Relaxed surfaces of AcSb (Fm-3m)

Miller indices refer to the conventional cell with roughly a = 6.7 Å. A slab's termination, or an adsorbate's site, needn't be the most stable one. Unless it was free, the lattice is the bulk crystal's, which may come from another functional.

A (100) slab (5 Ac and 5 Sb atoms), relaxed in r2SCAN+rVV10:
10
Lattice="4.789 0 0 0 4.789 0 0 0 29.3452" pbc="T T F"
Sb 2.394 2.394 7.881
Ac 0 0 8.003
Sb 0 0 11.298
Ac 2.394 2.394 11.275
Ac 0 0 14.673
Sb 2.394 2.394 14.673
Sb 0 0 18.047
Ac 2.394 2.394 18.07
Ac 0 0 21.343
Sb 2.394 2.394 21.464
